Relaxed structures: Pm-3m FeRh(100) on Fm-3m HfN(100)

5 cells of FeRh(100) on 4 of HfN(100), with [02-1] along [011]; the film is strained by −4.3% and −4.3% in the plane and +4.8% along its normal. The learned potential PET-MAD placed the film on the substrate, for up to three pairs of terminations. DFT then relaxed up to 6 Å on each side of the interface, with the rest of the substrate held and the rest of the film rigid, and the same atoms of each slab alone.

The strained slab of Pm-3m FeRh(100) alone (20 Fe and 20 Rh atoms), relaxed in r2SCAN+rVV10:
40
Lattice="6.3839 0 0 0 6.3839 0 0 0 24" pbc="T T F"
Rh 2.234 0.323 6.575
Rh 4.788 1.6 6.576
Rh 0.958 2.877 6.575
Rh 3.511 4.154 6.575
Rh 6.065 5.43 6.576
Fe 0.319 0.962 8.002
Fe 2.873 2.238 8.002
Fe 5.426 3.515 8.002
Fe 1.596 4.792 8.002
Fe 4.149 6.068 8.002
Rh 2.235 0.323 9.62
Rh 4.788 1.6 9.62
Rh 0.958 2.877 9.62
Rh 3.512 4.153 9.62
Rh 6.065 5.431 9.62
Fe 0.319 0.962 11.181
Fe 2.873 2.238 11.181
Fe 5.426 3.515 11.182
Fe 1.596 4.792 11.181
Fe 4.149 6.069 11.181
Rh 2.235 0.323 12.782
Rh 4.788 1.6 12.782
Rh 0.958 2.877 12.782
Rh 3.511 4.154 12.782
Rh 6.065 5.43 12.782
Fe 0.319 0.962 14.345
Fe 2.873 2.238 14.345
Fe 5.426 3.515 14.345
Fe 1.596 4.792 14.345
Fe 4.15 6.069 14.345
Rh 2.235 0.323 15.908
Rh 4.788 1.6 15.908
Rh 0.958 2.877 15.908
Rh 3.511 4.154 15.908
Rh 6.065 5.43 15.908
Fe 0.319 0.962 17.472
Fe 2.873 2.238 17.472
Fe 5.426 3.515 17.472
Fe 1.596 4.792 17.472
Fe 4.15 6.069 17.472

The interface (20 Fe, 24 Hf, 24 N and 20 Rh atoms), relaxed in r2SCAN+rVV10:
88
Lattice="6.3839 0 0 0 6.3839 0 0 0 38.4" pbc="T T F"
N 0.007 0 6.843
N 3.199 0 6.843
N 0.007 3.192 6.843
N 3.199 3.192 6.843
Hf 1.601 1.596 7.044
Hf 4.793 1.596 7.044
Hf 1.601 4.788 7.044
Hf 4.793 4.788 7.044
N 1.6 1.595 9.182
N 4.792 1.595 9.182
Hf 0.002 3.191 9.204
Hf 3.194 3.191 9.204
N 1.6 4.787 9.182
N 4.792 4.787 9.182
Hf 0.002 6.383 9.204
Hf 3.194 6.383 9.204
N 0 0 11.455
N 3.192 0 11.455
Hf 1.596 1.596 11.455
Hf 4.788 1.596 11.455
N 0 3.192 11.455
N 3.192 3.192 11.455
Hf 1.596 4.788 11.455
Hf 4.788 4.788 11.455
Hf 0.008 0.002 13.73
Hf 3.188 0.008 13.731
N 1.595 1.596 13.708
N 4.787 1.596 13.682
Hf 0.001 3.183 13.729
Hf 3.182 3.19 13.73
N 1.594 4.787 13.682
N 4.787 4.788 13.663
Hf 4.789 4.786 15.948
N 3.189 0.002 16.048
Hf 1.592 1.597 15.992
Hf 4.787 1.594 15.954
N 3.187 3.189 16.048
Hf 1.593 4.788 15.953
N 0.001 0 16.054
N 6.383 3.189 16.054
N 4.783 4.787 18.049
N 1.594 1.598 18.239
N 4.786 1.588 18.195
N 1.595 4.79 18.195
Hf 3.272 0.05 18.342
Hf 3.135 3.279 18.35
Hf 6.292 3.136 18.37
Hf 0.052 6.3 18.362
Fe 1.594 1.653 20.41
Fe 5.313 0.371 20.734
Fe 4.074 2.946 20.793
Fe 0.26 4.208 20.763
Fe 2.818 5.455 20.763
Rh 3.421 1.004 22.307
Rh 6.037 2.293 22.271
Rh 2.177 3.534 22.31
Rh 4.729 4.85 22.318
Rh 0.887 6.151 22.27
Fe 5.361 0.389 23.861
Fe 1.525 1.641 23.871
Fe 4.106 2.912 23.863
Fe 0.267 4.217 23.861
Fe 2.793 5.472 23.862
Rh 3.447 1.008 25.442
Rh 6.003 2.29 25.445
Rh 2.174 3.562 25.44
Rh 4.724 4.842 25.429
Rh 0.891 6.117 25.444
Fe 5.363 0.372 27.039
Fe 1.533 1.649 27.039
Fe 4.086 2.925 27.039
Fe 0.256 4.202 27.039
Fe 2.81 5.479 27.039
Rh 3.448 1.01 28.602
Rh 6.002 2.287 28.602
Rh 2.171 3.564 28.602
Rh 4.725 4.841 28.602
Rh 0.895 6.117 28.602
Fe 5.363 0.372 30.166
Fe 1.533 1.649 30.166
Fe 4.086 2.925 30.166
Fe 0.256 4.202 30.166
Fe 2.81 5.479 30.166
Rh 3.448 1.01 31.729
Rh 6.002 2.287 31.729
Rh 2.171 3.564 31.729
Rh 4.725 4.841 31.729
Rh 0.895 6.117 31.729

The strained slab of Pm-3m FeRh(100) alone (20 Fe and 20 Rh atoms), relaxed in r2SCAN+rVV10:
40
Lattice="6.3839 0 0 0 6.3839 0 0 0 24" pbc="T T F"
Fe 5.438 0.327 6.483
Fe 1.607 1.604 6.483
Fe 4.161 2.881 6.483
Fe 0.331 4.157 6.483
Fe 2.884 5.434 6.483
Rh 3.523 0.966 8.045
Rh 6.076 2.242 8.045
Rh 2.246 3.519 8.045
Rh 4.799 4.796 8.045
Rh 0.969 6.073 8.045
Fe 5.438 0.327 9.618
Fe 1.607 1.604 9.618
Fe 4.161 2.881 9.618
Fe 0.331 4.157 9.618
Fe 2.884 5.434 9.618
Rh 3.523 0.966 11.185
Rh 6.076 2.242 11.185
Rh 2.246 3.519 11.185
Rh 4.799 4.796 11.185
Rh 0.969 6.073 11.185
Fe 5.438 0.327 12.782
Fe 1.608 1.604 12.782
Fe 4.161 2.881 12.782
Fe 0.331 4.157 12.782
Fe 2.884 5.434 12.782
Rh 3.523 0.966 14.345
Rh 6.076 2.242 14.345
Rh 2.246 3.519 14.345
Rh 4.8 4.796 14.345
Rh 0.969 6.073 14.345
Fe 5.438 0.327 15.908
Fe 1.608 1.604 15.908
Fe 4.161 2.881 15.908
Fe 0.331 4.157 15.908
Fe 2.884 5.434 15.908
Rh 3.523 0.966 17.472
Rh 6.076 2.242 17.472
Rh 2.246 3.519 17.472
Rh 4.8 4.796 17.472
Rh 0.969 6.073 17.472
